Relaxed surfaces of C3Nb6Ga2Hg2 (P-3m1)

Miller indices refer to the conventional cell with roughly a = 3.1 Å, c = 23.2 Å. A slab's termination, or an adsorbate's site, needn't be the most stable one. Unless it was free, the lattice is the bulk crystal's, which may come from another functional.

A (0001) slab (3 C, 2 Ga, 2 Hg and 6 Nb atoms), relaxed in r2SCAN+rVV10:
13
Lattice="3.1622 0 0 -1.5811 2.7385 0 0 0 35.2369" pbc="T T F"
Hg 1.581 0.913 7.395
Nb 0 1.826 9.758
C 0 0 10.909
Nb 1.581 0.913 12.123
Ga 0 1.826 14.277
Nb 1.581 0.913 16.409
C 0 0 17.618
Nb 0 1.826 18.828
Ga 1.581 0.913 20.96
Nb 0 1.826 23.113
C 0 0 24.328
Nb 1.581 0.913 25.479
Hg 0 1.826 27.842

A (10-10) slab (12 C, 8 Ga, 8 Hg and 24 Nb atoms), relaxed in r2SCAN+rVV10 with the first 26 atoms held:
52
Lattice="3.1622 0 0 0 22.9175 0 0 0 26.6469" pbc="T T F"
Ga 1.581 3.344 11.041
Nb 1.581 7.865 11.041
Hg 1.581 12.689 11.041
Nb 1.581 17.42 11.041
Nb 1.581 21.707 11.041
C 0 0 11.954
C 0 6.709 11.954
C 0 16.208 11.954
Nb 1.581 1.21 12.867
Nb 1.581 5.498 12.867
Hg 1.581 10.228 12.867
Nb 1.581 15.052 12.867
Ga 1.581 19.574 12.867
Ga 0 3.344 13.78
Nb 0 7.865 13.78
Hg 0 12.689 13.78
Nb 0 17.42 13.78
Nb 0 21.707 13.78
C 1.581 0 14.693
C 1.581 6.709 14.693
C 1.581 16.208 14.693
Nb 0 1.21 15.606
Nb 0 5.498 15.606
Hg 0 10.228 15.606
Nb 0 15.052 15.606
Ga 0 19.574 15.606
Ga 1.581 19.593 7.529
Nb 0 17.497 8.48
Nb 0 21.672 8.507
Nb 0 7.833 8.624
C 1.581 0.08 9.134
C 1.581 6.552 9.142
C 1.581 16.165 9.092
Hg 0 10.345 10.069
Nb 0 15.108 10.105
Nb 0 1.17 10.152
Nb 0 5.485 10.199
Ga 0 19.567 10.201
Ga 1.581 3.353 16.448
Hg 1.581 12.608 16.5
Nb 1.581 17.416 16.468
Nb 1.581 21.746 16.495
Nb 1.581 7.818 16.601
C 0 16.329 17.507
C 0 22.836 17.511
C 0 6.721 17.567
Nb 1.581 1.243 18.14
Nb 1.581 15.049 18.103
Nb 1.581 5.411 18.185
Hg 1.581 10.095 18.585
Ga 0 3.312 19.133
Hg 0 12.881 19.348
